Relaxed crystal structures

BiSe2 (C2/m), relaxed in vdW-DF3-opt2:
{"group": "C2/m", "cell": {"a": 16.825, "b": 4.16, "c": 11.954, "beta": 127.95}, "sites": [["Bi", "4i", 0.1064, 0, 0.385], ["Bi", "4i", 0.2018, 0, 0.1008], ["Se", "4i", 0.1519, 0, 0.8323], ["Se", "4i", 0.2881, 0, 0.6578], ["Se", "4i", 0.4146, 0, 0.4586], ["Se", "4i", 0.463, 0, 0.0604]]}

Bi2Se3 (R-3m), relaxed in vdW-DF3-opt2:
{"group": "R-3m", "cell": {"a": 4.166, "c": 28.796}, "sites": [["Bi", "6c", 0, 0, 0.4005], ["Se", "6c", 0, 0, 0.2113], ["Se", "3a", 0, 0, 0]]}

Bi2Se3 (P-3c1), relaxed in vdW-DF3-opt2:
{"group": "P-3c1", "cell": {"a": 10.963, "c": 20.339}, "sites": [["Bi", "4d", "1/3", "2/3", 0.0969], ["Bi", "12g", 0.1912, 0.24, 0.0945], ["Bi", "12g", 0.4772, 0.0961, 0.0963], ["Se", "2b", 0, 0, 0], ["Se", "12g", 0.1423, 0.4294, -0.0007], ["Se", "4d", "1/3", "2/3", 0.8247], ["Se", "12g", 0.8128, 0.7613, 0.172], ["Se", "12g", 0.5229, 0.903, 0.1746]]}

Bi2Se3 (P321), relaxed in vdW-DF3-opt2:
{"group": "P321", "cell": {"a": 10.963, "c": 20.338}, "sites": [["Bi", "2d", "1/3", "2/3", 0.6533], ["Bi", "6g", 0.5232, 0.9042, 0.3463], ["Bi", "6g", 0.8088, 0.76, 0.3446], ["Bi", "2c", 0, 0, 0.1566], ["Bi", "6g", 0.1429, 0.4298, 0.154], ["Bi", "6g", 0.8575, 0.5701, 0.154], ["Se", "2d", "1/3", "2/3", 0.2485], ["Se", "6g", 0.4767, 0.096, 0.2506], ["Se", "6g", 0.1905, 0.2395, 0.2499], ["Se", "2c", 0, 0, 0.4201], ["Se", "6g", 0.1406, 0.4279, 0.4241], ["Se", "6g", 0.8606, 0.5721, 0.4242], ["Se", "2d", "1/3", "2/3", 0.9253], ["Se", "6g", 0.5245, 0.9034, 0.0754], ["Se", "6g", 0.8122, 0.7605, 0.078]]}

Bi2Se3 (P63mc), relaxed in vdW-DF3-opt2:
{"group": "P6_3mc", "cell": {"a": 4.155, "c": 19.456}, "sites": [["Bi", "2b", "1/3", "2/3", 0.8491], ["Bi", "2a", 0, 0, 0.1496], ["Se", "2b", "1/3", "2/3", 0.2491], ["Se", "2a", 0, 0, 0.4303], ["Se", "2b", "1/3", "2/3", 0.5682]]}

Bi2Se3 (P63mc), relaxed in r2SCAN+rVV10:
{"group": "P6_3mc", "cell": {"a": 4.142, "c": 19.72}, "sites": [["Bi", "2b", "1/3", "2/3", 0.8475], ["Bi", "2a", 0, 0, 0.1509], ["Se", "2b", "1/3", "2/3", 0.2491], ["Se", "2a", 0, 0, 0.4264], ["Se", "2b", "1/3", "2/3", 0.572]]}

BiSe (I4/mmm), relaxed in vdW-DF3-opt2:
{"group": "I4/mmm", "cell": {"a": 4.1, "c": 14.335}, "sites": [["Bi", "4e", 0, 0, 0.1102], ["Se", "4e", 0, 0, 0.3537]]}

Bi2Se3 (P-31c), relaxed in vdW-DF3-opt2:
{"group": "P-31c", "cell": {"a": 10.963, "c": 20.339}, "sites": [["Bi", "4f", "1/3", "2/3", 0.0973], ["Bi", "12i", 0.1904, 0.237, 0.0959], ["Bi", "12i", 0.4757, 0.0927, 0.0947], ["Se", "2b", 0, 0, 0], ["Se", "12i", 0.1459, 0.4295, 0.0006], ["Se", "4f", "1/3", "2/3", 0.8299], ["Se", "12i", 0.8064, 0.7615, 0.1738], ["Se", "12i", 0.5275, 0.906, 0.1745]]}
